Relaxed surfaces of PdSbAs (P213)

Miller indices refer to the conventional cell with roughly a = 6.3 Å. A slab's termination, or an adsorbate's site, needn't be the most stable one. Unless it was free, the lattice is the bulk crystal's, which may come from another functional.

A (100) slab with H added as an adsorbate (8 As, 1 H, 8 Pd and 8 Sb atoms), relaxed in RPBE with the first 16 atoms held:
25
Lattice="6.3737 0 0 0 6.3737 0 0 0 25.4097" pbc="T T F"
Sb 0.922 5.202 6.045
As 2.304 2 6.266
Pd 3.273 6.187 6.836
Pd 0.116 2.886 7.109
As 5.632 0.535 7.332
Sb 3.998 3.744 7.412
Sb 2.363 1.097 9.097
As 0.867 4.314 9.105
Pd 6.282 0.183 9.802
Pd 3.176 3.518 9.989
Sb 5.667 2.702 10.577
As 3.96 5.868 10.597
As 2.414 2.681 12.313
Sb 0.707 5.889 12.332
Pd 3.197 0.331 12.92
Pd 0.092 3.37 13.108
Sb 3.985 4.235 13.729
As 5.529 1.121 13.82
Sb 2.377 0.921 15.465
As 0.73 4.087 15.557
Pd 6.277 0.071 16.023
Pd 3.116 3.375 16.139
As 4.009 5.623 16.797
Sb 5.484 2.429 16.938
H 3.695 5.93 18.276

A (100) slab with H added as an adsorbate (8 As, 1 H, 8 Pd and 8 Sb atoms), relaxed in RPBE with the first 16 atoms held:
25
Lattice="6.3737 0 0 0 6.3737 0 0 0 25.4097" pbc="T T F"
Sb 0.922 5.202 6.045
As 2.304 2 6.266
Pd 3.273 6.187 6.836
Pd 0.116 2.886 7.109
As 5.632 0.535 7.332
Sb 3.998 3.744 7.412
Sb 2.363 1.097 9.097
As 0.867 4.314 9.105
Pd 6.282 0.183 9.802
Pd 3.176 3.518 9.989
Sb 5.667 2.702 10.577
As 3.96 5.868 10.597
As 2.414 2.681 12.313
Sb 0.707 5.889 12.332
Pd 3.197 0.331 12.92
Pd 0.092 3.37 13.108
As 5.523 1.089 13.77
Sb 3.993 4.291 13.786
Sb 2.413 0.79 15.519
As 0.791 4.014 15.519
Pd 6.296 6.318 15.996
Pd 3.123 3.278 16.145
Sb 5.522 2.345 16.846
As 4.075 5.467 16.783
H 5.909 2.595 18.526

A (100) slab with S added as an adsorbate (8 As, 8 Pd, 1 S and 8 Sb atoms), relaxed in RPBE with the first 16 atoms held:
25
Lattice="6.3737 0 0 0 6.3737 0 0 0 25.4097" pbc="T T F"
Sb 0.922 5.202 6.045
As 2.304 2 6.266
Pd 3.273 6.187 6.836
Pd 0.116 2.886 7.109
As 5.632 0.535 7.332
Sb 3.998 3.744 7.412
Sb 2.363 1.097 9.097
As 0.867 4.314 9.105
Pd 6.282 0.183 9.802
Pd 3.176 3.518 9.989
Sb 5.667 2.702 10.577
As 3.96 5.868 10.597
As 2.414 2.681 12.313
Sb 0.707 5.889 12.332
Pd 3.197 0.331 12.92
Pd 0.092 3.37 13.108
As 5.546 1.104 13.874
Sb 3.984 4.295 13.861
Sb 2.551 0.793 15.478
As 0.839 3.854 15.509
Pd 0.057 6.227 15.902
Pd 3.159 3.32 16.239
As 4.228 5.52 16.785
Sb 0.131 2.049 17.459
S 4.29 2.568 18.22

A (100) slab with S added as an adsorbate (8 As, 8 Pd, 1 S and 8 Sb atoms), relaxed in RPBE with the first 16 atoms held:
25
Lattice="6.3737 0 0 0 6.3737 0 0 0 25.4097" pbc="T T F"
Sb 0.922 5.202 6.045
As 2.304 2 6.266
Pd 3.273 6.187 6.836
Pd 0.116 2.886 7.109
As 5.632 0.535 7.332
Sb 3.998 3.744 7.412
Sb 2.363 1.097 9.097
As 0.867 4.314 9.105
Pd 6.282 0.183 9.802
Pd 3.176 3.518 9.989
Sb 5.667 2.702 10.577
As 3.96 5.868 10.597
As 2.414 2.681 12.313
Sb 0.707 5.889 12.332
Pd 3.197 0.331 12.92
Pd 0.092 3.37 13.108
As 5.524 1.116 13.816
Sb 3.987 4.227 13.769
Sb 2.378 0.904 15.457
As 0.779 3.972 15.545
Pd 6.342 6.344 15.962
Pd 3.169 3.312 16.158
As 4.091 5.586 16.682
Sb 5.538 2.317 16.946
S 3.451 4.491 18.458

A (100) slab (8 As, 8 Pd and 8 Sb atoms), relaxed in RPBE with the first 16 atoms held:
24
Lattice="6.3737 0 0 0 6.3737 0 0 0 25.4097" pbc="T T F"
Sb 0.922 5.202 6.045
As 2.304 2 6.266
Pd 3.273 6.187 6.836
Pd 0.116 2.886 7.109
As 5.632 0.535 7.332
Sb 3.998 3.744 7.412
Sb 2.363 1.097 9.097
As 0.867 4.314 9.105
Pd 6.282 0.183 9.802
Pd 3.176 3.518 9.989
Sb 5.667 2.702 10.577
As 3.96 5.868 10.597
As 2.414 2.681 12.313
Sb 0.707 5.889 12.332
Pd 3.197 0.331 12.92
Pd 0.092 3.37 13.108
As 5.499 1.127 13.801
Sb 4.017 4.287 13.812
Sb 2.37 0.544 15.496
As 0.751 3.702 15.58
Pd 6.26 6.048 15.779
Pd 3.104 2.98 16.074
As 4.071 5.168 16.625
Sb 5.452 1.988 16.844
